Relaxed structures from a DFT study of interstitial Ag at the 30° Shockley partial in Si (Fd-3m)

They can include metastable forms and reference structures, such as a clean host or a free molecule. Learned potentials proposed many of the starting structures, and made any amorphous part.

The host alone in the perfect supercell (Si576), relaxed in r2SCAN:
576
Lattice="20.0042 -18.8602 0 20.0042 18.8602 0 0 0 15.3993" pbc="T T T"
Si 20.004 -16.503 0
Si 22.227 -15.717 0
Si 15.559 -13.359 0
Si 22.227 -13.359 0
Si 17.782 -12.573 0
Si 24.45 -12.573 0
Si 11.113 -10.216 0
Si 17.782 -10.216 0
Si 24.45 -10.216 0
Si 13.336 -9.43 0
Si 20.004 -9.43 0
Si 26.672 -9.43 0
Si 13.336 -7.073 0
Si 20.004 -7.073 0
Si 26.672 -7.073 0
Si 8.891 -6.287 0
Si 15.559 -6.287 0
Si 22.227 -6.287 0
Si 28.895 -6.287 0
Si 8.891 -3.929 0
Si 15.559 -3.929 0
Si 22.227 -3.929 0
Si 28.895 -3.929 0
Si 35.563 -3.929 0
Si 4.445 -3.143 0
Si 11.114 -3.143 0
Si 17.782 -3.143 0
Si 24.45 -3.143 0
Si 31.118 -3.143 0
Si 4.445 -0.786 0
Si 11.114 -0.786 0
Si 17.782 -0.786 0
Si 24.45 -0.786 0
Si 31.118 -0.786 0
Si 37.786 -0.786 0
Si 0 0 0
Si 6.668 0 0
Si 13.336 0 0
Si 20.004 0 0
Si 26.672 0 0
Si 33.34 0 0
Si 6.668 2.358 0
Si 13.336 2.358 0
Si 20.004 2.358 0
Si 26.672 2.358 0
Si 33.34 2.358 0
Si 8.891 3.143 0
Si 15.559 3.143 0
Si 22.227 3.143 0
Si 28.895 3.143 0
Si 35.563 3.143 0
Si 8.891 5.501 0
Si 15.559 5.501 0
Si 22.227 5.501 0
Si 28.895 5.501 0
Si 11.114 6.287 0
Si 17.782 6.287 0
Si 24.45 6.287 0
Si 31.118 6.287 0
Si 11.114 8.644 0
Si 17.782 8.644 0
Si 24.45 8.644 0
Si 13.336 9.43 0
Si 20.004 9.43 0
Si 26.672 9.43 0
Si 13.336 11.788 0
Si 20.004 11.788 0
Si 26.672 11.788 0
Si 15.559 12.573 0
Si 22.227 12.573 0
Si 22.227 14.931 0
Si 17.782 15.717 0
Si 18.893 -15.717 1.925
Si 18.893 -13.359 1.925
Si 25.561 -13.359 1.925
Si 14.447 -12.573 1.925
Si 21.116 -12.573 1.925
Si 14.447 -10.216 1.925
Si 21.116 -10.216 1.925
Si 27.784 -10.216 1.925
Si 10.002 -9.43 1.925
Si 16.67 -9.43 1.925
Si 23.338 -9.43 1.925
Si 10.002 -7.073 1.925
Si 16.67 -7.073 1.925
Si 23.338 -7.073 1.925
Si 30.006 -7.073 1.925
Si 12.225 -6.287 1.925
Si 18.893 -6.287 1.925
Si 25.561 -6.287 1.925
Si 32.229 -6.287 1.925
Si 5.557 -3.929 1.925
Si 12.225 -3.929 1.925
Si 18.893 -3.929 1.925
Si 25.561 -3.929 1.925
Si 32.229 -3.929 1.925
Si 7.779 -3.143 1.925
Si 14.447 -3.143 1.925
Si 21.116 -3.143 1.925
Si 27.784 -3.143 1.925
Si 34.452 -3.143 1.925
Si 1.111 -0.786 1.925
Si 7.779 -0.786 1.925
Si 14.447 -0.786 1.925
Si 21.116 -0.786 1.925
Si 27.784 -0.786 1.925
Si 34.452 -0.786 1.925
Si 3.334 0 1.925
Si 10.002 0 1.925
Si 16.67 0 1.925
Si 23.338 0 1.925
Si 30.006 0 1.925
Si 36.674 0 1.925
Si 3.334 2.358 1.925
Si 10.002 2.358 1.925
Si 16.67 2.358 1.925
Si 23.338 2.358 1.925
Si 30.006 2.358 1.925
Si 36.674 2.358 1.925
Si 5.557 3.143 1.925
Si 12.225 3.143 1.925
Si 18.893 3.143 1.925
Si 25.561 3.143 1.925
Si 32.229 3.143 1.925
Si 12.225 5.501 1.925
Si 18.893 5.501 1.925
Si 25.561 5.501 1.925
Si 32.229 5.501 1.925
Si 7.779 6.287 1.925
Si 14.448 6.287 1.925
Si 21.116 6.287 1.925
Si 27.784 6.287 1.925
Si 14.448 8.644 1.925
Si 21.116 8.644 1.925
Si 27.784 8.644 1.925
Si 10.002 9.43 1.925
Si 16.67 9.43 1.925
Si 23.338 9.43 1.925
Si 16.67 11.788 1.925
Si 23.338 11.788 1.925
Si 18.893 12.573 1.925
Si 25.561 12.573 1.925
Si 18.893 14.931 1.925
Si 21.116 15.717 1.925
Si 20.004 -16.503 3.85
Si 22.227 -15.717 3.85
Si 15.559 -13.359 3.85
Si 22.227 -13.359 3.85
Si 17.782 -12.573 3.85
Si 24.45 -12.573 3.85
Si 11.113 -10.216 3.85
Si 17.782 -10.216 3.85
Si 24.45 -10.216 3.85
Si 13.336 -9.43 3.85
Si 20.004 -9.43 3.85
Si 26.672 -9.43 3.85
Si 13.336 -7.073 3.85
Si 20.004 -7.073 3.85
Si 26.672 -7.073 3.85
Si 8.891 -6.287 3.85
Si 15.559 -6.287 3.85
Si 22.227 -6.287 3.85
Si 28.895 -6.287 3.85
Si 8.891 -3.929 3.85
Si 15.559 -3.929 3.85
Si 22.227 -3.929 3.85
Si 28.895 -3.929 3.85
Si 35.563 -3.929 3.85
Si 4.445 -3.143 3.85
Si 11.114 -3.143 3.85
Si 17.782 -3.143 3.85
Si 24.45 -3.143 3.85
Si 31.118 -3.143 3.85
Si 4.445 -0.786 3.85
Si 11.114 -0.786 3.85
Si 17.782 -0.786 3.85
Si 24.45 -0.786 3.85
Si 31.118 -0.786 3.85
Si 37.786 -0.786 3.85
Si 0 0 3.85
Si 6.668 0 3.85
Si 13.336 0 3.85
Si 20.004 0 3.85
Si 26.672 0 3.85
Si 33.34 0 3.85
Si 6.668 2.358 3.85
Si 13.336 2.358 3.85
Si 20.004 2.358 3.85
Si 26.672 2.358 3.85
Si 33.34 2.358 3.85
Si 8.891 3.143 3.85
Si 15.559 3.143 3.85
Si 22.227 3.143 3.85
Si 28.895 3.143 3.85
Si 35.563 3.143 3.85
Si 8.891 5.501 3.85
Si 15.559 5.501 3.85
Si 22.227 5.501 3.85
Si 28.895 5.501 3.85
Si 11.114 6.287 3.85
Si 17.782 6.287 3.85
Si 24.45 6.287 3.85
Si 31.118 6.287 3.85
Si 11.114 8.644 3.85
Si 17.782 8.644 3.85
Si 24.45 8.644 3.85
Si 13.336 9.43 3.85
Si 20.004 9.43 3.85
Si 26.672 9.43 3.85
Si 13.336 11.788 3.85
Si 20.004 11.788 3.85
Si 26.672 11.788 3.85
Si 15.559 12.573 3.85
Si 22.227 12.573 3.85
Si 22.227 14.931 3.85
Si 17.782 15.717 3.85
Si 18.893 -15.717 5.775
Si 18.893 -13.359 5.775
Si 25.561 -13.359 5.775
Si 14.447 -12.573 5.775
Si 21.116 -12.573 5.775
Si 14.447 -10.216 5.775
Si 21.116 -10.216 5.775
Si 27.784 -10.216 5.775
Si 10.002 -9.43 5.775
Si 16.67 -9.43 5.775
Si 23.338 -9.43 5.775
Si 10.002 -7.073 5.775
Si 16.67 -7.073 5.775
Si 23.338 -7.073 5.775
Si 30.006 -7.073 5.775
Si 12.225 -6.287 5.775
Si 18.893 -6.287 5.775
Si 25.561 -6.287 5.775
Si 32.229 -6.287 5.775
Si 5.557 -3.929 5.775
Si 12.225 -3.929 5.775
Si 18.893 -3.929 5.775
Si 25.561 -3.929 5.775
Si 32.229 -3.929 5.775
Si 7.779 -3.143 5.775
Si 14.447 -3.143 5.775
Si 21.116 -3.143 5.775
Si 27.784 -3.143 5.775
Si 34.452 -3.143 5.775
Si 1.111 -0.786 5.775
Si 7.779 -0.786 5.775
Si 14.447 -0.786 5.775
Si 21.116 -0.786 5.775
Si 27.784 -0.786 5.775
Si 34.452 -0.786 5.775
Si 3.334 0 5.775
Si 10.002 0 5.775
Si 16.67 0 5.775
Si 23.338 0 5.775
Si 30.006 0 5.775
Si 36.674 0 5.775
Si 3.334 2.358 5.775
Si 10.002 2.358 5.775
Si 16.67 2.358 5.775
Si 23.338 2.358 5.775
Si 30.006 2.358 5.775
Si 36.674 2.358 5.775
Si 5.557 3.143 5.775
Si 12.225 3.143 5.775
Si 18.893 3.143 5.775
Si 25.561 3.143 5.775
Si 32.229 3.143 5.775
Si 12.225 5.501 5.775
Si 18.893 5.501 5.775
Si 25.561 5.501 5.775
Si 32.229 5.501 5.775
Si 7.779 6.287 5.775
Si 14.448 6.287 5.775
Si 21.116 6.287 5.775
Si 27.784 6.287 5.775
Si 14.448 8.644 5.775
Si 21.116 8.644 5.775
Si 27.784 8.644 5.775
Si 10.002 9.43 5.775
Si 16.67 9.43 5.775
Si 23.338 9.43 5.775
Si 16.67 11.788 5.775
Si 23.338 11.788 5.775
Si 18.893 12.573 5.775
Si 25.561 12.573 5.775
Si 18.893 14.931 5.775
Si 21.116 15.717 5.775
Si 20.004 -16.503 7.7
Si 22.227 -15.717 7.7
Si 15.559 -13.359 7.7
Si 22.227 -13.359 7.7
Si 17.782 -12.573 7.7
Si 24.45 -12.573 7.7
Si 11.113 -10.216 7.7
Si 17.782 -10.216 7.7
Si 24.45 -10.216 7.7
Si 13.336 -9.43 7.7
Si 20.004 -9.43 7.7
Si 26.672 -9.43 7.7
Si 13.336 -7.073 7.7
Si 20.004 -7.073 7.7
Si 26.672 -7.073 7.7
Si 8.891 -6.287 7.7
Si 15.559 -6.287 7.7
Si 22.227 -6.287 7.7
Si 28.895 -6.287 7.7
Si 8.891 -3.929 7.7
Si 15.559 -3.929 7.7
Si 22.227 -3.929 7.7
Si 28.895 -3.929 7.7
Si 35.563 -3.929 7.7
Si 4.445 -3.143 7.7
Si 11.114 -3.143 7.7
Si 17.782 -3.143 7.7
Si 24.45 -3.143 7.7
Si 31.118 -3.143 7.7
Si 4.445 -0.786 7.7
Si 11.114 -0.786 7.7
Si 17.782 -0.786 7.7
Si 24.45 -0.786 7.7
Si 31.118 -0.786 7.7
Si 37.786 -0.786 7.7
Si 0 0 7.7
Si 6.668 0 7.7
Si 13.336 0 7.7
Si 20.004 0 7.7
Si 26.672 0 7.7
Si 33.34 0 7.7
Si 6.668 2.358 7.7
Si 13.336 2.358 7.7
Si 20.004 2.358 7.7
Si 26.672 2.358 7.7
Si 33.34 2.358 7.7
Si 8.891 3.143 7.7
Si 15.559 3.143 7.7
Si 22.227 3.143 7.7
Si 28.895 3.143 7.7
Si 35.563 3.143 7.7
Si 8.891 5.501 7.7
Si 15.559 5.501 7.7
Si 22.227 5.501 7.7
Si 28.895 5.501 7.7
Si 11.114 6.287 7.7
Si 17.782 6.287 7.7
Si 24.45 6.287 7.7
Si 31.118 6.287 7.7
Si 11.114 8.644 7.7
Si 17.782 8.644 7.7
Si 24.45 8.644 7.7
Si 13.336 9.43 7.7
Si 20.004 9.43 7.7
Si 26.672 9.43 7.7
Si 13.336 11.788 7.7
Si 20.004 11.788 7.7
Si 26.672 11.788 7.7
Si 15.559 12.573 7.7
Si 22.227 12.573 7.7
Si 22.227 14.931 7.7
Si 17.782 15.717 7.7
Si 18.893 -15.717 9.624
Si 18.893 -13.359 9.624
Si 25.561 -13.359 9.624
Si 14.447 -12.573 9.624
Si 21.116 -12.573 9.624
Si 14.447 -10.216 9.624
Si 21.116 -10.216 9.624
Si 27.784 -10.216 9.624
Si 10.002 -9.43 9.624
Si 16.67 -9.43 9.624
Si 23.338 -9.43 9.624
Si 10.002 -7.073 9.624
Si 16.67 -7.073 9.624
Si 23.338 -7.073 9.624
Si 30.006 -7.073 9.624
Si 12.225 -6.287 9.624
Si 18.893 -6.287 9.624
Si 25.561 -6.287 9.624
Si 32.229 -6.287 9.624
Si 5.557 -3.929 9.624
Si 12.225 -3.929 9.624
Si 18.893 -3.929 9.624
Si 25.561 -3.929 9.624
Si 32.229 -3.929 9.624
Si 7.779 -3.143 9.624
Si 14.447 -3.143 9.624
Si 21.116 -3.143 9.624
Si 27.784 -3.143 9.624
Si 34.452 -3.143 9.624
Si 1.111 -0.786 9.624
Si 7.779 -0.786 9.624
Si 14.447 -0.786 9.624
Si 21.116 -0.786 9.624
Si 27.784 -0.786 9.624
Si 34.452 -0.786 9.624
Si 3.334 0 9.624
Si 10.002 0 9.624
Si 16.67 0 9.624
Si 23.338 0 9.624
Si 30.006 0 9.624
Si 36.674 0 9.624
Si 3.334 2.358 9.624
Si 10.002 2.358 9.624
Si 16.67 2.358 9.624
Si 23.338 2.358 9.624
Si 30.006 2.358 9.624
Si 36.674 2.358 9.624
Si 5.557 3.143 9.624
Si 12.225 3.143 9.624
Si 18.893 3.143 9.624
Si 25.561 3.143 9.624
Si 32.229 3.143 9.624
Si 12.225 5.501 9.624
Si 18.893 5.501 9.624
Si 25.561 5.501 9.624
Si 32.229 5.501 9.624
Si 7.779 6.287 9.624
Si 14.448 6.287 9.624
Si 21.116 6.287 9.624
Si 27.784 6.287 9.624
Si 14.448 8.644 9.624
Si 21.116 8.644 9.624
Si 27.784 8.644 9.624
Si 10.002 9.43 9.624
Si 16.67 9.43 9.624
Si 23.338 9.43 9.624
Si 16.67 11.788 9.624
Si 23.338 11.788 9.624
Si 18.893 12.573 9.624
Si 25.561 12.573 9.624
Si 18.893 14.931 9.624
Si 21.116 15.717 9.624
Si 20.004 -16.503 11.549
Si 22.227 -15.717 11.549
Si 15.559 -13.359 11.549
Si 22.227 -13.359 11.549
Si 17.782 -12.573 11.549
Si 24.45 -12.573 11.549
Si 11.113 -10.216 11.549
Si 17.782 -10.216 11.549
Si 24.45 -10.216 11.549
Si 13.336 -9.43 11.549
Si 20.004 -9.43 11.549
Si 26.672 -9.43 11.549
Si 13.336 -7.073 11.549
Si 20.004 -7.073 11.549
Si 26.672 -7.073 11.549
Si 8.891 -6.287 11.549
Si 15.559 -6.287 11.549
Si 22.227 -6.287 11.549
Si 28.895 -6.287 11.549
Si 8.891 -3.929 11.549
Si 15.559 -3.929 11.549
Si 22.227 -3.929 11.549
Si 28.895 -3.929 11.549
Si 35.563 -3.929 11.549
Si 4.445 -3.143 11.549
Si 11.114 -3.143 11.549
Si 17.782 -3.143 11.549
Si 24.45 -3.143 11.549
Si 31.118 -3.143 11.549
Si 4.445 -0.786 11.549
Si 11.114 -0.786 11.549
Si 17.782 -0.786 11.549
Si 24.45 -0.786 11.549
Si 31.118 -0.786 11.549
Si 37.786 -0.786 11.549
Si 0 0 11.549
Si 6.668 0 11.549
Si 13.336 0 11.549
Si 20.004 0 11.549
Si 26.672 0 11.549
Si 33.34 0 11.549
Si 6.668 2.358 11.549
Si 13.336 2.358 11.549
Si 20.004 2.358 11.549
Si 26.672 2.358 11.549
Si 33.34 2.358 11.549
Si 8.891 3.143 11.549
Si 15.559 3.143 11.549
Si 22.227 3.143 11.549
Si 28.895 3.143 11.549
Si 35.563 3.143 11.549
Si 8.891 5.501 11.549
Si 15.559 5.501 11.549
Si 22.227 5.501 11.549
Si 28.895 5.501 11.549
Si 11.114 6.287 11.549
Si 17.782 6.287 11.549
Si 24.45 6.287 11.549
Si 31.118 6.287 11.549
Si 11.114 8.644 11.549
Si 17.782 8.644 11.549
Si 24.45 8.644 11.549
Si 13.336 9.43 11.549
Si 20.004 9.43 11.549
Si 26.672 9.43 11.549
Si 13.336 11.788 11.549
Si 20.004 11.788 11.549
Si 26.672 11.788 11.549
Si 15.559 12.573 11.549
Si 22.227 12.573 11.549
Si 22.227 14.931 11.549
Si 17.782 15.717 11.549
Si 18.893 -15.717 13.474
Si 18.893 -13.359 13.474
Si 25.561 -13.359 13.474
Si 14.447 -12.573 13.474
Si 21.116 -12.573 13.474
Si 14.447 -10.216 13.474
Si 21.116 -10.216 13.474
Si 27.784 -10.216 13.474
Si 10.002 -9.43 13.474
Si 16.67 -9.43 13.474
Si 23.338 -9.43 13.474
Si 10.002 -7.073 13.474
Si 16.67 -7.073 13.474
Si 23.338 -7.073 13.474
Si 30.006 -7.073 13.474
Si 12.225 -6.287 13.474
Si 18.893 -6.287 13.474
Si 25.561 -6.287 13.474
Si 32.229 -6.287 13.474
Si 5.557 -3.929 13.474
Si 12.225 -3.929 13.474
Si 18.893 -3.929 13.474
Si 25.561 -3.929 13.474
Si 32.229 -3.929 13.474
Si 7.779 -3.143 13.474
Si 14.447 -3.143 13.474
Si 21.116 -3.143 13.474
Si 27.784 -3.143 13.474
Si 34.452 -3.143 13.474
Si 1.111 -0.786 13.474
Si 7.779 -0.786 13.474
Si 14.447 -0.786 13.474
Si 21.116 -0.786 13.474
Si 27.784 -0.786 13.474
Si 34.452 -0.786 13.474
Si 3.334 0 13.474
Si 10.002 0 13.474
Si 16.67 0 13.474
Si 23.338 0 13.474
Si 30.006 0 13.474
Si 36.674 0 13.474
Si 3.334 2.358 13.474
Si 10.002 2.358 13.474
Si 16.67 2.358 13.474
Si 23.338 2.358 13.474
Si 30.006 2.358 13.474
Si 36.674 2.358 13.474
Si 5.557 3.143 13.474
Si 12.225 3.143 13.474
Si 18.893 3.143 13.474
Si 25.561 3.143 13.474
Si 32.229 3.143 13.474
Si 12.225 5.501 13.474
Si 18.893 5.501 13.474
Si 25.561 5.501 13.474
Si 32.229 5.501 13.474
Si 7.779 6.287 13.474
Si 14.448 6.287 13.474
Si 21.116 6.287 13.474
Si 27.784 6.287 13.474
Si 14.448 8.644 13.474
Si 21.116 8.644 13.474
Si 27.784 8.644 13.474
Si 10.002 9.43 13.474
Si 16.67 9.43 13.474
Si 23.338 9.43 13.474
Si 16.67 11.788 13.474
Si 23.338 11.788 13.474
Si 18.893 12.573 13.474
Si 25.561 12.573 13.474
Si 18.893 14.931 13.474
Si 21.116 15.717 13.474
